Relaxed structures from a DFT study of F on O's site in amorphous In-Ga-Zn oxide (In:Ga:Zn = 1:3:6)

They can include metastable forms and reference structures, such as a clean host or a free molecule. Learned potentials proposed many of the starting structures, and made any amorphous part.

A periodic cell (FGa21In7O83Zn42, charge +1), relaxed in r2SCAN:
154
Lattice="12.4726 0 0 0 12.4726 0 0 0 12.4726" pbc="T T T"
Zn 1.911 2.021 0.148
O 5.842 5.741 0.072
O 7.06 8.539 0.066
O 4.188 8.761 0.05
O 11.901 5.676 0.198
O 2.642 5.889 0.201
O 5.728 11.472 0.202
Zn 9.577 11.888 0.34
Ga 2.478 9.278 0.376
O 8.171 0.828 0.52
Ga 9.999 6.208 0.519
Zn 12.062 8.792 0.582
Ga 8.791 8.927 0.672
O 11.683 10.729 0.653
O 3.542 0.937 0.811
O 11.071 2.424 1.011
O 7.302 3.686 1.11
In 9.022 2.65 1.388
O 4.579 3.74 1.482
Zn 12.02 0.703 1.561
Zn 2.869 4.698 1.639
Zn 6.935 12.275 1.582
O 1.492 3.271 1.673
In 12.031 4.269 1.808
Ga 6.067 4.847 1.775
O 9.956 4.787 1.785
O 8.715 7.201 1.821
Zn 2.297 11.606 1.913
Ga 4.378 2.027 2.046
O 9.096 10.134 2.008
O 1.914 9.58 2.086
O 10.338 12.459 2.195
O 11.509 8.739 2.4
Ga 10.932 10.538 2.389
O 5.97 1.305 2.498
O 1.027 0.344 2.71
Zn 7.073 7.676 2.68
O 0.447 6.061 2.948
O 5.347 8.486 2.875
O 6.721 11.127 3.067
Zn 9.165 5.8 3.24
O 6.347 5.875 3.244
O 3.465 5.286 3.415
Ga 5.189 10.213 3.425
O 3.669 11.231 3.383
In 1.17 2.19 3.609
Ga 11.996 7.528 3.591
O 3.417 2.015 3.662
O 11.822 3.363 3.728
Zn 8.227 10.114 3.743
O 8.538 1.855 3.757
Zn 4.659 6.892 3.811
Zn 2.229 8.993 3.795
Ga 6.725 1.755 4.083
Zn 1.938 6.114 4.192
O 10.994 10.892 4.186
In 9.865 0.175 4.267
O 10.619 6.621 4.437
Zn 3.892 0.285 4.532
F 5.938 3.447 4.493
Zn 3.848 3.718 4.478
O 8.621 4.581 4.614
O 7.901 8.369 4.585
O 3.099 7.665 4.824
Zn 11.702 4.97 4.861
O 0.556 8.476 4.872
Zn 9.727 3.002 5.05
O 5.536 10.08 5.33
O 8.433 11.387 5.328
O 5.728 0.864 5.374
Zn 12.007 10.015 5.503
O 1.276 2.135 5.643
In 7.018 5.339 5.577
Zn 9.506 7.68 5.61
O 0.826 5.661 5.772
O 5.675 6.964 5.76
O 10.499 1.25 5.887
Ga 6.527 8.601 5.897
Zn 6.646 11.697 5.89
O 3.498 4.317 6.212
O 3.233 12.15 6.328
O 10.828 4.024 6.361
Zn 1.382 0.407 6.483
O 10.491 9.108 6.489
Zn 3.907 7.211 6.619
Zn 0.972 7.483 6.614
Zn 12.183 2.726 6.725
Zn 4.173 10.515 6.778
O 0.308 11.248 6.776
Zn 8.979 10.36 6.857
Ga 1.917 4.763 6.993
O 8.604 6.494 6.955
Zn 4.665 0.763 7.238
Zn 11.131 0.018 7.335
O 6.467 4.418 7.304
O 7.543 9.094 7.364
Zn 4.739 3.726 7.52
Zn 9.793 5.103 7.496
O 4.441 8.83 7.563
O 2.495 6.445 7.674
O 5.713 11.654 7.688
O 0.039 1.232 7.885
O 0.349 8.608 8.018
O 0.992 3.825 8.232
O 4.11 2.108 8.339
Ga 11.087 9.315 8.294
O 10.117 11.101 8.303
Ga 8.184 7.67 8.405
Zn 1.167 10.602 8.38
Zn 6.333 5.185 9.093
O 9.779 8.255 9.11
O 10.301 4.837 9.274
Ga 4.238 8.785 9.383
In 1.126 1.874 9.499
Zn 2.942 5.806 9.531
O 2.545 9.64 9.533
Ga 5.997 11.57 9.508
O 4.43 4.471 9.554
Zn 12.223 4.69 9.598
O 7.038 6.909 9.574
O 1.267 12.135 9.697
Zn 0.996 8.292 9.91
Zn 9.267 11.617 10.041
O 7.524 12.461 9.952
Ga 4.268 2.673 10.09
O 11.928 9.77 10.124
O 7.323 3.875 10.162
O 1.021 6.184 10.155
O 4.078 7.196 10.195
O 5.595 9.853 10.184
O 4.45 12.365 10.27
Ga 9.079 4.324 10.531
Zn 2.86 11.347 10.511
O 12.202 3.003 10.566
O 2.639 2.362 10.842
Zn 10.202 9.025 10.806
O 10.589 0.175 11.117
Zn 7.743 1.526 11.12
In 0.024 11.522 11.347
O 5.576 2.076 11.364
O 9.363 2.712 11.427
Zn 7.216 6.825 11.527
Ga 11.142 1.95 11.604
O 8.849 5.76 11.659
O 9.043 10.336 11.667
Zn 6.391 3.881 11.85
Ga 4.797 0.453 11.995
Ga 1.013 6.308 12.017
O 1.124 8.218 12.035
Zn 4.267 6.803 12.083
Ga 5.717 9.714 12.075
O 0.357 0.949 12.237
O 2.13 11.017 12.298
O 10.318 8.009 12.433

A periodic cell (FGa21In7O83Zn42, charge +1), relaxed in HSE06:
154
Lattice="12.4726 0 0 0 12.4726 0 0 0 12.4726" pbc="T T T"
O 5.845 5.75 0.039
O 7.086 8.557 0.048
O 4.202 8.774 0.033
Zn 1.924 1.999 0.123
O 11.922 5.684 0.203
O 2.649 5.918 0.211
O 5.763 11.484 0.188
Ga 2.495 9.281 0.369
Zn 9.59 11.912 0.352
O 8.188 0.866 0.493
Ga 10.033 6.231 0.51
Zn 12.088 8.839 0.64
Ga 8.808 8.94 0.677
O 11.676 10.776 0.691
O 3.581 0.954 0.793
O 11.091 2.441 0.986
O 7.299 3.707 1.07
In 9.059 2.758 1.163
O 4.593 3.749 1.473
Zn 11.992 0.695 1.577
O 1.514 3.272 1.63
Zn 2.879 4.702 1.625
Zn 6.947 12.317 1.581
Ga 6.067 4.863 1.741
In 12.062 4.279 1.794
O 9.978 4.796 1.76
O 8.718 7.206 1.804
Zn 2.263 11.574 1.92
Ga 4.399 2.037 2.032
O 9.086 10.139 2.023
O 1.911 9.556 2.074
O 10.307 0.008 2.248
O 11.502 8.774 2.445
Ga 10.906 10.564 2.424
O 5.994 1.342 2.505
O 1.027 0.347 2.693
Zn 7.073 7.673 2.678
O 0.453 6.098 2.931
O 5.355 8.507 2.867
O 6.71 11.161 3.073
Zn 9.173 5.806 3.215
O 6.315 5.889 3.203
O 3.441 5.286 3.409
Ga 5.194 10.225 3.424
O 3.649 11.201 3.393
O 3.431 2.013 3.639
In 1.215 2.191 3.554
Ga 11.993 7.533 3.602
O 11.931 3.387 3.688
Zn 4.642 6.903 3.776
Zn 2.211 9.007 3.803
Zn 8.204 10.132 3.751
O 8.467 1.791 4.038
Ga 6.663 1.735 4.135
Zn 1.918 6.109 4.201
O 11.004 10.923 4.215
In 9.853 0.177 4.328
O 10.62 6.609 4.43
Zn 3.841 0.268 4.531
F 5.919 3.443 4.527
Zn 3.856 3.729 4.457
O 8.559 4.642 4.599
O 7.903 8.367 4.577
Zn 11.683 4.938 4.844
O 3.093 7.661 4.801
O 0.552 8.471 4.89
Zn 9.504 3.016 5.165
O 5.544 10.071 5.327
O 5.658 0.828 5.386
O 8.427 11.364 5.356
Zn 11.993 10.007 5.525
O 1.243 2.06 5.58
In 7 5.373 5.604
Zn 9.501 7.665 5.604
O 5.672 6.975 5.748
O 0.795 5.63 5.779
Ga 6.538 8.6 5.884
Zn 6.64 11.698 5.893
O 10.507 1.2 5.968
O 3.46 4.248 6.203
O 10.767 3.972 6.314
O 3.214 12.124 6.335
Zn 1.379 0.372 6.493
Zn 12.033 2.518 6.482
O 10.48 9.088 6.5
Zn 3.894 7.243 6.598
Zn 0.959 7.46 6.63
Zn 4.19 10.51 6.777
O 0.291 11.222 6.819
Zn 8.974 10.339 6.881
Ga 1.9 4.737 6.982
O 8.622 6.484 6.969
Zn 4.647 0.739 7.23
O 6.457 4.418 7.296
O 7.539 9.064 7.363
Zn 11.163 12.449 7.425
Zn 4.721 3.733 7.514
Zn 9.827 5.096 7.496
O 2.493 6.435 7.631
O 4.417 8.832 7.575
O 5.715 11.642 7.693
O 0.063 1.258 7.866
O 0.324 8.58 8.036
O 4.155 2.096 8.335
Ga 11.077 9.288 8.3
O 10.111 11.065 8.333
O 1.154 3.883 8.37
Ga 8.191 7.658 8.411
Zn 1.129 10.595 8.439
Zn 6.343 5.162 9.093
O 9.772 8.254 9.134
O 10.338 4.848 9.268
In 1.149 1.924 9.45
Ga 4.222 8.789 9.39
Zn 2.922 5.786 9.493
Ga 5.997 11.561 9.505
O 4.446 4.459 9.557
Zn 12.264 4.694 9.613
O 7.062 6.879 9.576
O 2.539 9.649 9.554
O 1.248 12.159 9.713
Zn 0.997 8.291 9.924
O 7.526 12.453 9.935
Ga 4.27 2.662 10.073
O 11.947 9.787 10.132
Zn 9.264 11.609 10.064
O 7.363 3.857 10.157
O 1.023 6.22 10.178
O 4.047 7.19 10.171
O 5.594 9.848 10.182
O 4.46 12.349 10.276
Ga 9.106 4.346 10.51
Zn 2.843 11.373 10.513
O 12.229 2.994 10.56
O 2.655 2.32 10.82
Zn 10.235 9.03 10.823
O 10.6 0.18 11.118
Zn 7.733 1.543 11.071
O 5.59 2.077 11.339
O 9.402 2.728 11.397
In 0.027 11.53 11.363
Zn 7.245 6.831 11.529
Ga 11.194 1.934 11.591
O 8.886 5.763 11.655
O 9.073 10.343 11.684
Zn 6.36 3.9 11.814
Ga 4.819 0.456 11.984
Ga 1.025 6.338 12.032
Zn 4.264 6.81 12.052
O 1.119 8.238 12.063
Ga 5.734 9.723 12.069
O 0.355 0.936 12.26
O 2.133 11.018 12.307
O 10.348 8.031 12.457

A periodic cell (FGa21In7O83Zn42, charge -1), relaxed in r2SCAN:
154
Lattice="12.4726 0 0 0 12.4726 0 0 0 12.4726" pbc="T T T"
O 10.37 8.02 0.003
Zn 1.934 1.989 0.14
O 7.073 8.569 0.069
O 11.909 5.661 0.159
O 2.653 5.914 0.213
O 5.757 11.48 0.203
Ga 2.497 9.273 0.35
Zn 9.552 11.897 0.368
O 8.152 0.835 0.548
Ga 10.019 6.208 0.511
Zn 12.115 8.796 0.691
Ga 8.817 8.941 0.684
O 11.723 10.729 0.692
O 3.613 0.944 0.806
O 10.98 2.474 0.973
O 7.368 3.737 0.986
O 4.594 3.716 1.357
Zn 12.003 0.805 1.588
In 8.963 2.602 1.58
O 1.505 3.287 1.591
Zn 2.901 4.68 1.625
Ga 6.062 4.836 1.623
Zn 6.887 12.36 1.665
In 12.043 4.283 1.776
O 9.981 4.859 1.834
O 8.686 7.242 1.795
Zn 2.261 11.596 1.893
Ga 4.453 2.033 2.049
O 9.124 10.177 2.006
O 1.892 9.545 2.056
O 10.331 0.038 2.186
Ga 10.952 10.593 2.42
O 11.492 8.775 2.487
O 6.056 1.42 2.618
Zn 7.013 7.692 2.619
O 1.054 0.4 2.66
O 5.274 8.485 2.805
O 0.499 6.131 2.872
O 6.678 11.076 3.025
O 6.272 5.881 3.079
Zn 9.12 5.88 3.245
O 3.627 11.225 3.345
O 3.482 5.181 3.426
Ga 5.137 10.197 3.406
O 3.445 2.055 3.632
In 1.297 2.249 3.574
Ga 12.008 7.509 3.622
O 8.549 1.972 3.651
O 11.983 3.398 3.675
Zn 4.578 6.883 3.711
Zn 8.21 10.119 3.711
Zn 2.162 8.915 3.759
Zn 1.919 5.948 4.189
O 11.058 11.025 4.194
In 9.811 0.261 4.252
Ga 6.581 2.129 4.318
O 10.633 6.601 4.449
Zn 3.813 0.282 4.495
Zn 4.322 3.692 4.468
O 7.906 8.367 4.519
O 8.512 4.782 4.66
O 3.024 7.583 4.768
Zn 11.588 4.89 4.852
O 0.532 8.478 4.915
O 5.556 0.828 5.323
Zn 9.287 3.046 5.253
In 6.602 5.03 5.297
O 5.525 10.052 5.295
O 8.411 11.402 5.272
Zn 11.966 10.022 5.5
O 1.169 2.013 5.599
O 5.625 6.971 5.599
Zn 9.456 7.619 5.615
O 0.743 5.568 5.752
Ga 6.538 8.553 5.828
Zn 6.605 11.746 5.758
O 10.443 1.167 5.962
F 7.576 2.36 6.021
O 3.378 4.028 6.11
O 10.693 3.933 6.313
O 3.18 12.111 6.322
Zn 11.938 2.465 6.418
Zn 1.357 0.351 6.523
O 10.44 9.117 6.456
Zn 3.923 7.194 6.553
Zn 0.977 7.414 6.605
Zn 8.933 10.378 6.819
Zn 4.186 10.515 6.759
O 0.251 11.204 6.849
Ga 1.878 4.637 6.908
Zn 4.665 0.787 7.146
O 8.679 6.565 7.055
O 6.188 4.716 7.279
O 7.509 9.096 7.313
Zn 11.115 12.446 7.412
Zn 4.628 3.734 7.534
Zn 9.771 5.112 7.467
O 2.507 6.359 7.54
O 4.377 8.814 7.539
O 5.709 11.653 7.642
O 12.468 1.274 7.879
O 0.292 8.517 8.019
O 4.133 2.065 8.345
Ga 11.055 9.286 8.253
O 10.067 11.065 8.309
O 1.235 3.914 8.439
Ga 8.176 7.719 8.42
Zn 1.104 10.589 8.455
Zn 6.217 5.354 9.078
O 10.344 4.858 9.237
O 9.753 8.324 9.165
Zn 2.842 5.714 9.428
Ga 4.203 8.77 9.359
In 1.129 1.928 9.462
O 2.518 9.647 9.55
Ga 5.98 11.556 9.454
O 4.387 4.453 9.588
Zn 12.238 4.692 9.6
O 6.979 7.052 9.6
O 1.25 12.172 9.714
Zn 0.981 8.279 9.905
O 7.319 4.047 10.031
O 7.514 12.397 9.967
Ga 4.276 2.65 10.082
O 3.977 7.152 10.099
O 11.973 9.819 10.098
Zn 9.261 11.569 10.056
O 0.996 6.224 10.16
O 5.567 9.844 10.156
O 4.46 12.35 10.265
Ga 9.084 4.345 10.459
Zn 2.849 11.378 10.501
O 12.202 3.009 10.58
O 2.665 2.277 10.841
Zn 10.301 9.037 10.847
O 10.568 0.165 11.136
Zn 7.777 1.454 11.138
O 9.329 2.679 11.24
O 5.642 2.06 11.308
In 0.021 11.555 11.381
Zn 7.262 6.853 11.517
Ga 11.087 1.97 11.581
O 8.899 5.783 11.618
Zn 6.466 3.878 11.724
O 9.089 10.326 11.692
Ga 4.838 0.455 11.974
Ga 1.026 6.321 12.022
Zn 4.253 6.773 11.969
O 1.113 8.229 12.048
Ga 5.727 9.729 12.05
O 0.328 0.974 12.263
O 2.148 11.025 12.304
O 5.848 5.75 12.425
O 4.191 8.749 12.44

A periodic cell (FGa21In7O83Zn42, charge -1), relaxed in HSE06:
154
Lattice="12.4726 0 0 0 12.4726 0 0 0 12.4726" pbc="T T T"
O 10.382 8.022 0.01
O 7.083 8.583 0.042
Zn 1.933 1.988 0.119
O 11.932 5.66 0.163
O 2.662 5.927 0.226
O 5.752 11.489 0.188
Ga 2.499 9.277 0.347
Zn 9.547 11.89 0.371
O 8.143 0.826 0.543
Ga 10.037 6.211 0.506
Zn 12.122 8.81 0.707
Ga 8.82 8.935 0.682
O 11.726 10.743 0.709
O 3.626 0.972 0.785
O 10.953 2.478 0.978
O 7.382 3.731 0.988
O 4.603 3.725 1.375
Zn 11.983 0.8 1.588
In 8.944 2.564 1.579
O 1.5 3.287 1.578
Zn 2.899 4.677 1.626
Ga 6.076 4.83 1.621
Zn 6.86 12.36 1.662
In 12.042 4.282 1.77
O 10.007 4.887 1.831
O 8.676 7.251 1.782
Zn 2.229 11.567 1.913
Ga 4.453 2.039 2.043
O 9.12 10.173 2.002
O 1.893 9.53 2.052
O 10.313 0.04 2.2
Ga 10.938 10.594 2.426
O 11.492 8.786 2.499
O 6.053 1.431 2.616
Zn 7.009 7.678 2.626
O 1.042 0.401 2.651
O 5.272 8.48 2.811
O 0.491 6.143 2.885
O 6.665 11.069 3.022
O 6.27 5.871 3.076
Zn 9.136 5.882 3.239
O 3.465 5.191 3.428
Ga 5.135 10.185 3.412
O 3.618 11.2 3.36
O 3.437 2.046 3.615
O 8.548 1.964 3.647
In 1.294 2.24 3.552
Ga 12.003 7.517 3.628
O 12.012 3.412 3.66
Zn 4.576 6.879 3.716
Zn 8.202 10.121 3.707
Zn 2.154 8.935 3.773
Zn 1.912 5.972 4.196
O 11.06 11.036 4.192
In 9.806 0.255 4.26
Ga 6.584 2.125 4.315
O 10.635 6.607 4.45
Zn 3.81 0.276 4.492
Zn 4.268 3.694 4.466
O 7.911 8.363 4.511
O 8.504 4.787 4.653
Zn 11.607 4.897 4.845
O 3.024 7.595 4.77
O 0.529 8.487 4.917
Zn 9.278 3.054 5.248
O 5.559 0.824 5.306
In 6.596 5.005 5.273
O 5.537 10.037 5.295
O 8.412 11.398 5.269
Zn 11.957 10.03 5.505
O 1.151 1.965 5.557
O 5.631 6.959 5.593
Zn 9.455 7.614 5.621
Zn 6.603 11.742 5.747
O 0.746 5.582 5.767
Ga 6.549 8.534 5.813
O 10.435 1.156 5.959
F 7.583 2.336 6.021
O 3.353 4.018 6.126
O 10.703 3.926 6.291
O 3.189 12.109 6.321
Zn 11.939 2.442 6.395
Zn 1.357 0.33 6.514
Zn 3.924 7.214 6.548
O 10.436 9.121 6.454
Zn 0.967 7.424 6.615
Zn 8.925 10.371 6.822
Zn 4.21 10.515 6.758
Ga 1.875 4.66 6.927
O 0.244 11.196 6.866
Zn 4.674 0.775 7.137
O 8.724 6.561 7.074
O 6.201 4.718 7.254
O 7.514 9.069 7.3
Zn 11.117 12.449 7.414
Zn 4.635 3.747 7.524
Zn 9.803 5.093 7.473
O 2.513 6.368 7.547
O 4.354 8.819 7.553
O 5.722 11.648 7.641
O 0.009 1.27 7.872
O 0.268 8.508 8.035
Ga 11.041 9.284 8.245
O 4.209 2.068 8.338
O 10.065 11.063 8.307
O 1.212 3.909 8.429
Ga 8.188 7.709 8.419
Zn 1.051 10.6 8.507
Zn 6.249 5.333 9.057
O 10.353 4.852 9.247
O 9.749 8.34 9.171
Zn 2.862 5.739 9.436
Ga 4.189 8.783 9.367
In 1.104 1.936 9.461
Ga 5.974 11.56 9.453
O 4.389 4.456 9.575
Zn 12.248 4.694 9.619
O 6.997 7.034 9.592
O 2.508 9.656 9.561
O 1.23 12.189 9.741
Zn 0.98 8.28 9.913
O 7.334 4.043 10.04
O 7.511 12.389 9.963
Ga 4.273 2.656 10.066
O 3.976 7.175 10.121
O 11.984 9.839 10.103
Zn 9.26 11.565 10.058
O 1.01 6.225 10.174
O 5.556 9.853 10.154
O 4.455 12.346 10.264
Ga 9.094 4.341 10.465
Zn 2.833 11.388 10.509
O 12.195 2.999 10.588
O 2.657 2.279 10.808
Zn 10.319 9.035 10.852
O 10.566 0.164 11.147
Zn 7.779 1.452 11.124
O 9.332 2.67 11.224
O 5.634 2.07 11.297
In 0.012 11.567 11.399
Zn 7.276 6.849 11.512
Ga 11.078 1.969 11.589
O 8.919 5.781 11.619
Zn 6.461 3.882 11.724
O 9.105 10.32 11.691
Ga 4.84 0.467 11.96
Ga 1.041 6.328 12.03
Zn 4.264 6.786 11.988
Ga 5.731 9.737 12.043
O 1.115 8.231 12.059
O 0.314 0.98 12.272
O 2.142 11.026 12.313
O 5.86 5.749 12.43
O 4.197 8.767 12.453
